Relaxed structures from a DFT study of N on O's site next to N on O's site in SnO2 (P42/mnm)

They can include metastable forms and reference structures, such as a clean host or a free molecule. Learned potentials proposed many of the starting structures, and made any amorphous part.

A periodic cell (N2O78Sn40, charge +2, net moment 2 μB), relaxed in HSE06:
120
Lattice="9.5091 -4.7546 -6.3757 -4.7546 -9.5091 6.3757 -9.5091 4.7546 -6.3757" pbc="T T T"
O 0.925 -0.979 -11.154
O -1.464 -1.455 -9.577
Sn 0.03 -0.022 -9.567
O -3.306 1.481 -9.572
O 1.492 -3.288 -9.538
O -3.931 -5.617 -7.971
O -0.957 -3.859 -7.993
O 3.851 -3.832 -7.965
Sn -2.388 -2.368 -7.977
Sn 2.422 -2.357 -7.96
O -3.831 -0.915 -7.975
O 0.941 -0.926 -7.972
O -5.661 0.918 -7.975
N -2.911 -8.406 -6.425
O 3.262 -6.208 -6.372
O -1.507 -6.124 -6.395
Sn 4.752 -4.766 -6.375
Sn -4.813 -4.688 -6.354
Sn 0.018 -4.701 -6.381
O 6.265 -3.357 -6.385
O -3.309 -3.295 -6.374
O 1.471 -3.273 -6.38
O -6.205 -1.457 -6.371
O -1.448 -1.463 -6.385
Sn -4.752 -0.009 -6.374
Sn 0.005 -0.018 -6.385
O -8.047 1.451 -6.367
O -3.313 1.473 -6.386
O -5.574 -8.585 -4.82
O 3.777 -8.58 -4.823
Sn -7.071 -7.189 -4.807
Sn 7.1 -7.162 -4.776
Sn 2.333 -7.115 -4.785
O -3.863 -5.719 -4.814
O 0.88 -5.673 -4.79
O 5.667 -5.685 -4.782
O -0.909 -3.805 -4.782
O 3.854 -3.806 -4.786
Sn -7.153 -2.354 -4.78
Sn -2.373 -2.365 -4.783
Sn 2.395 -2.359 -4.782
O -8.571 -0.89 -4.792
O -3.83 -0.925 -4.783
O 0.949 -0.902 -4.774
O -5.663 0.899 -4.768
Sn -7.108 2.343 -4.766
O -0.859 -8.551 -4.703
Sn -2.309 -7.071 -4.733
O -5.718 -3.832 -4.749
Sn -9.386 -4.887 -3.328
O -10.871 -1.443 -3.286
O -1.434 -10.96 -3.188
Sn 4.667 -9.455 -3.222
O -3.274 -8.052 -3.206
O 6.181 -8.066 -3.183
O 1.467 -8.049 -3.176
O -6.252 -6.198 -3.189
O -1.454 -6.161 -3.16
O 3.284 -6.196 -3.204
Sn -4.761 -4.77 -3.188
Sn 4.752 -4.761 -3.196
Sn 0.013 -4.714 -3.186
O -8.147 -3.289 -3.167
O -3.304 -3.324 -3.209
O 1.499 -3.298 -3.2
O -6.24 -1.463 -3.181
O -1.468 -1.438 -3.181
Sn -4.747 -0.017 -3.18
Sn -9.452 0.055 -3.204
O -3.262 1.418 -3.175
Sn 0.028 -9.514 -3.145
Sn -11.897 -2.02 -1.733
Sn 2.401 -11.906 -1.591
O 0.941 -10.447 -1.581
O -5.663 -8.594 -1.61
O -0.918 -8.575 -1.591
O 3.798 -8.561 -1.595
Sn -7.124 -7.153 -1.596
Sn -2.382 -7.131 -1.597
Sn 2.366 -7.094 -1.595
O -3.853 -5.695 -1.6
O -8.684 -5.586 -1.585
O 0.919 -5.65 -1.596
O -5.706 -3.847 -1.601
O -0.919 -3.815 -1.596
Sn -7.143 -2.379 -1.589
Sn -2.407 -2.403 -1.612
Sn 2.393 -2.413 -1.583
O -3.863 -0.96 -1.592
O 0.902 -1.004 -1.619
O -8.62 -0.929 -1.594
N -11.413 -3.863 -0.803
O 3.323 -10.971 -0.008
O -1.436 -10.947 0.01
Sn 0.011 -9.491 -0.031
O -3.298 -8.068 -0.018
O 1.449 -8.034 0.006
O -10.912 -6.28 0.028
O -6.247 -6.204 -0.012
O -1.458 -6.215 -0.004
Sn -4.769 -4.765 -0.01
Sn -0.012 -4.743 -0.004
O -8.153 -3.281 -0.026
O -3.315 -3.324 -0.005
O -1.509 -1.49 -0.003
Sn -0.034 -0.147 -0.012
Sn -9.494 -4.814 0.117
O 0.982 -10.486 1.496
O -5.646 -8.588 1.59
O -0.904 -8.619 1.607
Sn -7.115 -7.166 1.601
Sn -2.393 -7.152 1.551
O -8.558 -5.702 1.647
O -3.852 -5.671 1.604
O -0.915 -3.817 1.593
O -1.446 -10.907 3.219
Sn -4.73 -9.504 3.191
O -3.259 -7.991 3.203
O -6.209 -6.221 3.187
O -5.583 -8.568 4.813

A periodic cell (N2O78Sn40, net moment 2 μB), relaxed in HSE06:
120
Lattice="9.5091 -4.7546 -6.3757 -4.7546 -9.5091 6.3757 -9.5091 4.7546 -6.3757" pbc="T T T"
O 0.901 -0.942 -11.154
O 1.458 -3.308 -9.551
O -1.459 -1.462 -9.565
Sn -0.001 0 -9.563
O -3.307 1.463 -9.561
O -3.836 -5.669 -7.965
O -0.917 -3.831 -7.972
O 3.836 -3.833 -7.97
Sn -2.373 -2.38 -7.97
Sn 2.385 -2.372 -7.966
O -3.825 -0.922 -7.971
O 0.919 -0.926 -7.97
O -5.674 0.914 -7.965
N -3.317 -8.072 -6.376
O -1.433 -6.187 -6.376
O 3.306 -6.204 -6.376
Sn 4.758 -4.753 -6.376
Sn -4.761 -4.742 -6.376
Sn 0.011 -4.748 -6.376
O -3.302 -3.294 -6.376
O 1.463 -3.296 -6.376
O 6.208 -3.297 -6.376
O -6.208 -1.462 -6.376
O -1.454 -1.46 -6.376
Sn -4.749 -0.014 -6.376
Sn -0.002 -0.007 -6.376
O -8.076 1.432 -6.376
O -3.313 1.466 -6.376
O -5.707 -8.604 -4.772
O -0.901 -8.568 -4.779
O 3.833 -8.586 -4.78
Sn -7.136 -7.13 -4.781
Sn -2.358 -7.11 -4.765
Sn 2.39 -7.119 -4.774
Sn 7.118 -7.146 -4.774
O -3.836 -5.669 -4.787
O 0.93 -5.672 -4.778
O 5.676 -5.679 -4.78
O -5.685 -3.834 -4.781
O -0.917 -3.831 -4.78
O 3.836 -3.833 -4.782
Sn -7.137 -2.376 -4.782
Sn -2.373 -2.38 -4.782
Sn 2.385 -2.372 -4.786
O -8.592 -0.925 -4.78
O -3.825 -0.922 -4.781
O 0.919 -0.927 -4.782
O -5.674 0.913 -4.787
Sn -7.152 2.354 -4.765
O -1.455 -10.966 -3.176
Sn 0.001 -9.511 -3.187
Sn 4.749 -9.513 -3.187
O -3.3 -8.054 -3.176
O 6.203 -8.059 -3.181
O 1.458 -8.049 -3.189
O -6.203 -6.219 -3.191
O -1.458 -6.202 -3.176
O 3.306 -6.206 -3.181
Sn -9.509 -4.756 -3.189
Sn -4.76 -4.758 -3.189
Sn 0 -4.755 -3.188
Sn 4.76 -4.752 -3.187
O -8.051 -3.294 -3.187
O -3.306 -3.304 -3.196
O 1.458 -3.308 -3.201
O -6.204 -1.451 -3.196
O -1.459 -1.462 -3.187
O -10.968 -1.447 -3.201
Sn -9.51 -0.001 -3.188
Sn -4.749 0.002 -3.189
Sn -0.001 0 -3.189
O -3.307 1.463 -3.19
Sn 2.373 -11.885 -1.595
O 0.927 -10.425 -1.591
O -5.682 -8.595 -1.592
O -0.919 -8.584 -1.594
O 3.824 -8.588 -1.595
Sn -7.129 -7.135 -1.595
Sn -2.386 -7.138 -1.59
Sn 2.373 -7.13 -1.594
O -8.558 -5.661 -1.604
O -3.836 -5.677 -1.594
O 0.917 -5.679 -1.596
O -10.41 -3.814 -1.598
O -5.676 -3.831 -1.596
O -0.93 -3.838 -1.598
Sn -11.867 -2.356 -1.612
Sn -7.119 -2.364 -1.602
Sn -2.391 -2.391 -1.602
Sn 2.357 -2.4 -1.612
O -8.58 -0.918 -1.598
O -3.834 -0.925 -1.596
O 0.901 -0.942 -1.598
O -1.45 -10.959 0
O 3.312 -10.977 0
Sn 0.001 -9.503 0
O -3.305 -8.06 0
O 1.453 -8.05 0
N -10.947 -6.193 0
O -6.208 -6.214 0
O -1.464 -6.215 0
Sn -4.759 -4.757 0
Sn -0.012 -4.762 0
Sn -9.452 -4.718 0
O -8.028 -3.278 0
O -3.307 -3.306 0
O -1.482 -1.478 0
Sn -0.058 -0.038 0
O 0.927 -10.425 1.591
O -5.682 -8.594 1.591
O -0.919 -8.584 1.594
Sn -7.129 -7.135 1.595
Sn -2.386 -7.138 1.589
O -8.558 -5.661 1.604
O -3.836 -5.677 1.594
O -0.93 -3.838 1.597
O -1.455 -10.966 3.176
O -3.3 -8.054 3.176
O -6.203 -6.219 3.19
O -5.707 -8.604 4.771

A periodic cell (N2O78Sn40, charge -1, net moment 1 μB), relaxed in HSE06:
120
Lattice="9.5091 -4.7546 -6.3757 -4.7546 -9.5091 6.3757 -9.5091 4.7546 -6.3757" pbc="T T T"
O 0.84 -0.968 -11.116
O 1.481 -3.291 -9.578
O -1.484 -1.445 -9.557
O -3.302 1.453 -9.565
O -3.832 -5.678 -7.965
O -0.905 -3.813 -7.975
O 3.832 -3.835 -7.967
Sn -2.379 -2.375 -7.968
Sn 2.381 -2.369 -7.977
O -3.834 -0.929 -7.962
O 0.912 -0.922 -7.967
O -5.679 0.893 -7.985
N -3.279 -8.095 -6.376
O -1.44 -6.168 -6.376
O 3.292 -6.221 -6.376
Sn -4.754 -4.752 -6.376
Sn 4.744 -4.76 -6.376
Sn 0.011 -4.741 -6.376
O -3.29 -3.308 -6.376
O 1.465 -3.292 -6.376
O 6.199 -3.301 -6.376
O -6.205 -1.458 -6.376
O -1.457 -1.453 -6.376
Sn -4.763 0.016 -6.376
Sn 0 0.001 -6.376
O -8.077 1.424 -6.376
O -3.3 1.463 -6.376
O -5.698 -8.593 -4.785
O 3.83 -8.594 -4.78
Sn -7.134 -7.139 -4.785
Sn -2.341 -7.116 -4.761
Sn 2.363 -7.146 -4.784
Sn 7.122 -7.14 -4.775
O -3.832 -5.679 -4.787
O 0.93 -5.667 -4.777
O 5.668 -5.684 -4.784
O -5.673 -3.832 -4.785
O -0.905 -3.813 -4.777
O 3.833 -3.835 -4.785
Sn -7.126 -2.369 -4.783
Sn -2.379 -2.375 -4.784
Sn 2.381 -2.369 -4.775
O -8.596 -0.933 -4.779
O -3.834 -0.929 -4.789
O 0.912 -0.922 -4.785
O -5.679 0.893 -4.767
Sn -7.104 2.418 -4.813
O -0.856 -8.521 -4.745
O -1.447 -10.945 -3.163
Sn -4.767 -9.499 -3.186
Sn 0.012 -9.505 -3.182
Sn 4.752 -9.516 -3.186
O 1.473 -8.056 -3.173
O 6.203 -8.061 -3.182
O -3.294 -8.05 -3.17
O -6.198 -6.222 -3.196
O -1.458 -6.177 -3.173
O 3.303 -6.221 -3.197
Sn -9.497 -4.751 -3.194
Sn -4.757 -4.761 -3.191
Sn 4.753 -4.762 -3.187
Sn 0.02 -4.733 -3.182
O -8.037 -3.301 -3.203
O -3.306 -3.306 -3.194
O 1.481 -3.291 -3.174
O -6.206 -1.466 -3.179
O -10.967 -1.423 -3.203
O -1.484 -1.445 -3.195
Sn -9.489 0.022 -3.194
Sn -4.757 -0.007 -3.189
O -3.302 1.453 -3.187
Sn 2.375 -11.894 -1.591
O 0.934 -10.428 -1.586
O -5.683 -8.584 -1.589
O -0.907 -8.572 -1.586
O 3.836 -8.587 -1.592
Sn -7.137 -7.126 -1.597
Sn -2.373 -7.128 -1.591
Sn 2.383 -7.124 -1.593
O -8.542 -5.651 -1.621
O -3.834 -5.676 -1.593
O 0.914 -5.688 -1.598
O -10.365 -3.767 -1.631
O -5.679 -3.839 -1.596
O -0.934 -3.834 -1.599
Sn -11.85 -2.361 -1.615
Sn -7.146 -2.391 -1.592
Sn -2.387 -2.386 -1.601
Sn 2.405 -2.336 -1.564
O 0.84 -0.968 -1.635
O -8.579 -0.912 -1.599
O -3.841 -0.929 -1.592
O -1.455 -10.957 0
O 3.308 -10.972 0
Sn 0.006 -9.505 0
O -3.298 -8.052 0
O 1.466 -8.053 0
O -6.202 -6.218 0
O -1.459 -6.199 0
N -11.02 -6.133 0
Sn -9.538 -4.786 0
Sn -4.76 -4.758 0
Sn 0.003 -4.748 0
O -8.06 -3.314 0
O -3.309 -3.304 0
O -1.489 -1.467 0
Sn -0.015 -0.059 0
O 0.934 -10.428 1.585
O -5.683 -8.584 1.589
O -0.907 -8.572 1.585
Sn -7.137 -7.126 1.597
Sn -2.373 -7.128 1.59
O -8.542 -5.651 1.621
O -3.834 -5.676 1.593
O -0.934 -3.834 1.598
O -1.447 -10.945 3.162
Sn -4.767 -9.499 3.185
O -3.294 -8.049 3.17
O -6.198 -6.222 3.195
O -5.698 -8.593 4.784

A periodic cell (N2O78Sn40, charge +2, net moment 2 μB), relaxed in DD-r2SCAN (24.3% exact exchange):
120
Lattice="9.4416 -4.7208 -6.343 -4.7208 -9.4416 6.343 -9.4416 4.7208 -6.343" pbc="T T T"
O 0.926 -0.97 -11.098
O 1.48 -3.266 -9.487
O -1.448 -1.442 -9.527
Sn 0.032 -0.02 -9.517
O -3.281 1.467 -9.522
O -0.95 -3.83 -7.95
O -3.901 -5.576 -7.928
O 3.825 -3.803 -7.922
Sn -2.368 -2.351 -7.934
Sn 2.406 -2.34 -7.918
O -3.799 -0.91 -7.932
O 0.939 -0.92 -7.931
O -5.62 0.912 -7.933
N -2.888 -8.343 -6.403
O -1.489 -6.081 -6.363
O 6.22 -3.335 -6.35
O -1.433 -1.451 -6.351
Sn 0.008 -0.018 -6.352
O -3.289 1.461 -6.35
O 3.243 -6.161 -6.337
Sn -4.778 -4.654 -6.32
Sn 0.02 -4.668 -6.347
Sn 4.721 -4.732 -6.34
O -3.285 -3.273 -6.34
O 1.461 -3.252 -6.345
O -6.157 -1.445 -6.336
Sn -4.715 -0.009 -6.339
O -7.991 1.437 -6.331
O -5.532 -8.52 -4.797
O 3.751 -8.518 -4.798
Sn -7.019 -7.137 -4.781
Sn 2.319 -7.065 -4.759
Sn 7.053 -7.11 -4.75
O -3.83 -5.682 -4.791
O 0.877 -5.636 -4.764
O 5.631 -5.647 -4.756
O -0.903 -3.777 -4.756
O 3.827 -3.776 -4.759
Sn -7.099 -2.337 -4.753
Sn -2.353 -2.348 -4.756
Sn 2.38 -2.343 -4.755
O -8.508 -0.887 -4.766
O -3.798 -0.921 -4.756
O -0.852 -8.492 -4.679
Sn -2.287 -7.023 -4.711
O -5.677 -3.803 -4.721
O 0.946 -0.897 -4.748
O -5.622 0.893 -4.741
Sn -7.055 2.325 -4.738
Sn -9.32 -4.849 -3.306
O -10.791 -1.435 -3.264
O -1.419 -10.881 -3.17
Sn 4.635 -9.387 -3.203
O -3.249 -7.997 -3.191
O 1.456 -7.994 -3.158
O 6.138 -8.009 -3.165
O -6.203 -6.153 -3.172
O 3.264 -6.15 -3.186
Sn -4.723 -4.738 -3.17
Sn 0.015 -4.682 -3.168
Sn 4.722 -4.727 -3.178
O -3.279 -3.303 -3.191
O 1.488 -3.278 -3.183
O -6.19 -1.451 -3.163
O -1.453 -1.425 -3.163
Sn -4.711 -0.018 -3.162
Sn -9.384 0.052 -3.185
O -3.237 1.404 -3.156
Sn 0.03 -9.448 -3.126
O -1.439 -6.116 -3.143
O -8.089 -3.267 -3.146
Sn -11.815 -2.011 -1.72
Sn 2.387 -11.822 -1.58
O 0.938 -10.375 -1.57
O -5.623 -8.529 -1.601
O -0.911 -8.512 -1.581
O 3.771 -8.496 -1.585
Sn -7.074 -7.099 -1.586
Sn -2.362 -7.081 -1.589
Sn 2.351 -7.043 -1.584
O -3.821 -5.657 -1.591
O -8.615 -5.553 -1.575
O 0.916 -5.612 -1.586
O -5.665 -3.819 -1.592
O -0.912 -3.786 -1.586
Sn -7.088 -2.361 -1.578
Sn -2.387 -2.386 -1.601
Sn 2.378 -2.398 -1.572
O -3.831 -0.955 -1.581
O 0.9 -1 -1.609
O -8.552 -0.923 -1.584
N -11.314 -3.845 -0.804
O -1.422 -10.867 0.012
O 3.301 -10.889 -0.006
Sn 0.013 -9.425 -0.028
O -3.274 -8.012 -0.017
O 1.439 -7.979 0.008
O -10.828 -6.24 0.03
O -6.198 -6.158 -0.009
O -1.444 -6.169 -0.003
Sn -4.732 -4.733 -0.008
Sn -0.011 -4.71 -0.002
O -8.094 -3.262 -0.025
O -3.291 -3.303 -0.003
O -1.492 -1.477 -0.001
Sn -0.028 -0.143 -0.012
Sn -9.419 -4.786 0.119
O 0.977 -10.412 1.493
Sn -2.373 -7.102 1.545
O -0.899 -8.555 1.601
O -5.604 -8.526 1.583
Sn -7.061 -7.117 1.595
O -8.49 -5.665 1.644
O -3.82 -5.634 1.599
O -0.909 -3.79 1.588
O -1.434 -10.827 3.207
Sn -4.693 -9.437 3.176
O -3.236 -7.939 3.19
O -6.16 -6.175 3.174
O -5.542 -8.505 4.79

A periodic cell (N2O78Sn40, net moment 2 μB), relaxed in DD-r2SCAN (24.3% exact exchange):
120
Lattice="9.4416 -4.7208 -6.343 -4.7208 -9.4416 6.343 -9.4416 4.7208 -6.343" pbc="T T T"
O 0.894 -0.939 -11.097
O 1.446 -3.286 -9.501
O -1.446 -1.449 -9.515
Sn -0.001 0.001 -9.514
O -3.286 1.453 -9.512
O -3.805 -5.629 -7.923
O -0.913 -3.801 -7.93
O 3.807 -3.803 -7.929
Sn -2.356 -2.362 -7.928
Sn 2.369 -2.354 -7.924
O -3.795 -0.916 -7.929
O 0.915 -0.921 -7.929
O -5.636 0.909 -7.923
N -3.295 -8.015 -6.343
O 3.286 -6.157 -6.343
O -1.421 -6.14 -6.343
Sn -4.727 -4.707 -6.343
Sn 0.013 -4.713 -6.343
Sn 4.725 -4.718 -6.343
O -3.28 -3.271 -6.343
O 1.452 -3.272 -6.343
O 6.162 -3.273 -6.343
O -6.161 -1.449 -6.343
O -1.441 -1.447 -6.343
Sn -4.715 -0.013 -6.343
Sn -0.001 -0.006 -6.343
O -8.021 1.42 -6.343
O -3.292 1.456 -6.343
O -0.894 -8.503 -4.754
O 3.804 -8.522 -4.755
Sn -7.085 -7.079 -4.756
O -3.805 -5.629 -4.762
O 0.925 -5.633 -4.753
O 5.638 -5.639 -4.755
O -5.646 -3.804 -4.756
O -0.913 -3.801 -4.755
O 3.807 -3.803 -4.757
Sn -7.085 -2.358 -4.757
Sn -2.356 -2.362 -4.757
Sn 2.369 -2.354 -4.761
O -8.529 -0.919 -4.755
O -3.795 -0.916 -4.756
O 0.915 -0.921 -4.757
O -5.636 0.909 -4.762
O -5.67 -8.542 -4.747
Sn -2.34 -7.058 -4.74
Sn 2.374 -7.067 -4.749
Sn 7.067 -7.095 -4.749
Sn -7.102 2.337 -4.74
O -1.443 -10.885 -3.16
Sn 0.001 -9.442 -3.171
Sn 4.716 -9.444 -3.17
O -3.278 -7.998 -3.16
O 1.447 -7.992 -3.172
O 6.157 -8.003 -3.164
O -6.156 -6.173 -3.174
O -1.446 -6.155 -3.158
O 3.285 -6.159 -3.164
Sn -9.44 -4.721 -3.172
Sn -4.726 -4.724 -3.173
Sn 0 -4.721 -3.171
Sn 4.726 -4.717 -3.17
O -7.995 -3.271 -3.171
O -3.285 -3.282 -3.179
O 1.446 -3.286 -3.185
O -10.887 -1.434 -3.185
O -6.157 -1.438 -3.179
O -1.446 -1.449 -3.171
Sn -9.441 0 -3.171
Sn -4.715 0.003 -3.173
Sn -0.001 0.001 -3.172
O -3.286 1.453 -3.174
Sn 2.357 -11.8 -1.587
O 0.923 -10.351 -1.583
O -5.644 -8.531 -1.583
O -0.914 -8.52 -1.586
O 3.795 -8.525 -1.586
Sn -7.077 -7.083 -1.587
Sn -2.368 -7.087 -1.581
Sn 2.356 -7.079 -1.585
O -8.492 -5.62 -1.596
O -3.807 -5.638 -1.586
O 0.913 -5.64 -1.587
O -10.336 -3.782 -1.589
O -5.637 -3.802 -1.588
O -0.925 -3.808 -1.589
Sn -2.374 -2.374 -1.593
Sn 2.34 -2.383 -1.603
Sn -11.781 -2.337 -1.603
Sn -7.067 -2.346 -1.593
O -8.516 -0.912 -1.589
O -3.804 -0.919 -1.587
O 0.894 -0.939 -1.589
O -1.437 -10.879 0
O 3.292 -10.897 0
Sn 0.002 -9.435 0
O -3.283 -8.004 0
O 1.441 -7.994 0
O -6.161 -6.168 0
O -1.451 -6.169 0
N -10.867 -6.146 0
Sn -9.383 -4.682 0
Sn -4.725 -4.723 0
Sn -0.012 -4.729 0
O -7.971 -3.254 0
O -3.286 -3.284 0
O -1.471 -1.466 0
Sn -0.059 -0.038 0
O 0.923 -10.351 1.584
O -5.644 -8.531 1.583
O -0.914 -8.52 1.586
Sn -7.077 -7.083 1.587
Sn -2.368 -7.087 1.582
O -8.492 -5.62 1.597
O -3.807 -5.638 1.586
O -0.925 -3.808 1.59
O -1.443 -10.885 3.161
O -3.278 -7.998 3.161
O -6.156 -6.173 3.174
O -5.67 -8.542 4.747

A periodic cell (N2O78Sn40, charge -1, net moment 1 μB), relaxed in DD-r2SCAN (24.3% exact exchange):
120
Lattice="9.4416 -4.7208 -6.343 -4.7208 -9.4416 6.343 -9.4416 4.7208 -6.343" pbc="T T T"
O 0.836 -0.966 -11.06
O 1.469 -3.27 -9.528
O -1.471 -1.434 -9.508
O -3.281 1.44 -9.515
O -3.802 -5.639 -7.924
O -0.901 -3.785 -7.934
O 3.803 -3.807 -7.926
Sn -2.362 -2.358 -7.926
Sn 2.365 -2.353 -7.936
O -3.805 -0.924 -7.921
O 0.908 -0.918 -7.926
O -5.644 0.883 -7.946
N -3.262 -8.036 -6.343
O 3.271 -6.176 -6.343
O -1.427 -6.122 -6.343
Sn -4.721 -4.718 -6.343
Sn 0.013 -4.706 -6.343
Sn 4.71 -4.727 -6.343
O -3.269 -3.286 -6.343
O 1.454 -3.27 -6.343
O 6.152 -3.28 -6.343
O -6.158 -1.447 -6.343
O -1.444 -1.442 -6.343
Sn -4.731 0.017 -6.343
Sn 0 0 -6.343
O -8.022 1.411 -6.343
O -3.279 1.45 -6.343
O -5.661 -8.534 -4.76
O 3.801 -8.532 -4.755
Sn -7.084 -7.09 -4.76
Sn 2.347 -7.096 -4.759
O -3.802 -5.639 -4.762
O 0.925 -5.629 -4.752
O 5.63 -5.646 -4.759
O -5.635 -3.804 -4.76
O -0.901 -3.785 -4.752
O 3.803 -3.807 -4.76
Sn -7.075 -2.353 -4.758
Sn -2.362 -2.358 -4.759
O -8.532 -0.929 -4.754
O -3.805 -0.924 -4.765
O 0.908 -0.918 -4.76
Sn -7.052 2.399 -4.788
O -0.851 -8.457 -4.72
Sn -2.323 -7.063 -4.736
Sn 7.071 -7.091 -4.75
Sn 2.365 -2.353 -4.75
O -5.644 0.883 -4.74
Sn -4.733 -9.433 -3.169
Sn 0.012 -9.438 -3.166
Sn 4.718 -9.449 -3.169
O -3.273 -7.995 -3.155
O 1.46 -8 -3.156
O 6.156 -8.006 -3.165
O -6.15 -6.179 -3.18
O 3.282 -6.177 -3.181
O -1.445 -6.131 -3.155
Sn -9.43 -4.717 -3.177
Sn -4.723 -4.728 -3.174
Sn 0.021 -4.699 -3.165
Sn 4.719 -4.729 -3.171
O -7.982 -3.279 -3.187
O -3.285 -3.285 -3.178
O 1.469 -3.27 -3.157
O -6.159 -1.456 -3.162
O -10.886 -1.41 -3.187
O -1.471 -1.434 -3.178
Sn -9.421 0.022 -3.177
Sn -4.723 -0.009 -3.172
O -3.281 1.44 -3.171
O -1.434 -10.867 -3.147
Sn 2.358 -11.81 -1.583
O 0.93 -10.356 -1.577
O -5.644 -8.523 -1.581
O -0.903 -8.51 -1.578
O 3.807 -8.525 -1.583
Sn -7.085 -7.076 -1.589
Sn -2.356 -7.078 -1.582
Sn 2.367 -7.074 -1.585
O -8.474 -5.609 -1.614
O -3.805 -5.638 -1.585
O 0.909 -5.649 -1.589
O -5.641 -3.812 -1.588
O -0.93 -3.806 -1.59
O -10.293 -3.737 -1.622
Sn -7.095 -2.375 -1.584
Sn -2.371 -2.37 -1.593
Sn -11.765 -2.342 -1.607
Sn 2.39 -2.322 -1.554
O 0.836 -0.966 -1.626
O -8.516 -0.908 -1.59
O -3.812 -0.925 -1.583
O -1.442 -10.878 0
O 3.287 -10.894 0
Sn 0.006 -9.438 0
O -3.276 -7.997 0
O 1.454 -7.998 0
O -6.154 -6.175 0
O -1.447 -6.155 0
N -10.93 -6.097 0
Sn -9.467 -4.752 0
Sn -4.726 -4.725 0
Sn 0.002 -4.716 0
O -8.004 -3.293 0
O -3.288 -3.284 0
O -1.478 -1.458 0
Sn -0.017 -0.063 0
O 0.93 -10.356 1.578
O -5.644 -8.523 1.581
O -0.903 -8.51 1.578
Sn -7.085 -7.077 1.589
Sn -2.356 -7.078 1.583
O -8.474 -5.609 1.615
O -3.805 -5.638 1.585
O -0.93 -3.806 1.59
O -1.434 -10.867 3.147
Sn -4.733 -9.433 3.17
O -3.273 -7.994 3.155
O -6.15 -6.179 3.18
O -5.661 -8.534 4.76

A periodic cell (N2O78Sn40, charge +2, net moment 2 μB), relaxed in r2SCAN:
120
Lattice="9.5192 -4.7596 -6.4013 -4.7596 -9.5192 6.4013 -9.5192 4.7596 -6.4013" pbc="T T T"
O 0.931 -0.98 -11.196
O 1.495 -3.291 -9.573
O -1.462 -1.455 -9.614
Sn 0.03 -0.021 -9.603
O -3.308 1.48 -9.61
O -3.933 -5.629 -8
O -0.959 -3.865 -8.024
O 3.857 -3.835 -7.995
Sn -2.388 -2.371 -8.007
Sn 2.427 -2.358 -7.99
O -3.832 -0.918 -8.006
O 0.944 -0.928 -8.003
O -5.666 0.919 -8.006
N -2.912 -8.419 -6.452
O 3.269 -6.211 -6.395
O -1.502 -6.131 -6.418
Sn 4.76 -4.77 -6.399
Sn -4.815 -4.694 -6.379
Sn 0.021 -4.706 -6.405
O 6.274 -3.362 -6.408
O -3.309 -3.301 -6.398
O 1.475 -3.278 -6.404
O -6.207 -1.459 -6.395
O -1.446 -1.464 -6.41
Sn -4.754 -0.009 -6.398
Sn 0.006 -0.018 -6.409
O -8.055 1.45 -6.389
O -3.315 1.473 -6.409
O -5.575 -8.588 -4.839
O 3.784 -8.589 -4.841
Sn -7.078 -7.194 -4.824
Sn 7.11 -7.169 -4.794
Sn -2.311 -7.082 -4.751
Sn 2.339 -7.124 -4.802
O -3.865 -5.728 -4.833
O 0.883 -5.683 -4.807
O 5.676 -5.693 -4.8
O -5.721 -3.835 -4.765
O -0.908 -3.808 -4.8
O 3.86 -3.808 -4.803
Sn -7.157 -2.357 -4.797
Sn -2.373 -2.368 -4.8
Sn 2.399 -2.361 -4.8
O -8.575 -0.891 -4.81
O -3.831 -0.928 -4.8
O 0.953 -0.903 -4.792
O -5.667 0.9 -4.784
Sn -7.112 2.344 -4.782
O -0.858 -8.56 -4.719
Sn -9.399 -4.887 -3.335
O -10.875 -1.446 -3.303
O -1.432 -10.97 -3.2
Sn 0.032 -9.525 -3.156
Sn 4.676 -9.467 -3.232
O -3.276 -8.063 -3.216
O 1.471 -8.06 -3.187
O 6.191 -8.077 -3.194
O -6.256 -6.202 -3.201
O -1.454 -6.166 -3.172
O 3.291 -6.202 -3.215
Sn -4.762 -4.776 -3.198
Sn 4.76 -4.766 -3.207
Sn 0.015 -4.721 -3.198
O -8.154 -3.29 -3.176
O -3.304 -3.33 -3.221
O 1.503 -3.305 -3.213
O -6.242 -1.463 -3.192
O -1.467 -1.436 -3.192
Sn -4.749 -0.018 -3.191
Sn -9.459 0.054 -3.216
O -3.263 1.417 -3.185
Sn -11.9 -2.025 -1.738
Sn 2.407 -11.919 -1.595
O 0.945 -10.46 -1.585
O -5.669 -8.6 -1.614
O -0.916 -8.583 -1.596
O 3.805 -8.569 -1.6
Sn -7.133 -7.157 -1.601
Sn -2.381 -7.139 -1.602
Sn 2.372 -7.102 -1.599
O -3.853 -5.703 -1.605
O 0.923 -5.658 -1.601
O -8.686 -5.598 -1.59
O -5.71 -3.85 -1.606
O -0.917 -3.817 -1.601
Sn -7.146 -2.38 -1.593
Sn -2.406 -2.405 -1.616
Sn 2.396 -2.418 -1.587
O -3.865 -0.963 -1.596
O 0.901 -1.012 -1.624
O -8.626 -0.932 -1.599
N -11.418 -3.878 -0.811
O -1.434 -10.957 0.011
O 3.327 -10.979 -0.006
Sn 0.014 -9.502 -0.029
O -3.301 -8.079 -0.018
O 1.453 -8.044 0.007
O -10.918 -6.293 0.03
O -6.251 -6.208 -0.009
O -1.456 -6.221 -0.003
Sn -4.77 -4.771 -0.008
Sn -0.01 -4.749 -0.002
O -8.159 -3.284 -0.025
O -3.315 -3.329 -0.003
O -1.508 -1.487 -0.001
Sn -0.029 -0.144 -0.01
Sn -9.503 -4.819 0.116
O 0.983 -10.496 1.507
O -5.649 -8.595 1.598
O -0.906 -8.626 1.613
Sn -7.121 -7.173 1.609
Sn -2.394 -7.162 1.558
O -3.853 -5.68 1.612
O -0.914 -3.819 1.601
O -8.564 -5.708 1.655
O -1.449 -10.916 3.236
Sn -4.732 -9.514 3.206
O -3.258 -8.005 3.219
O -6.212 -6.227 3.202
O -5.584 -8.572 4.834
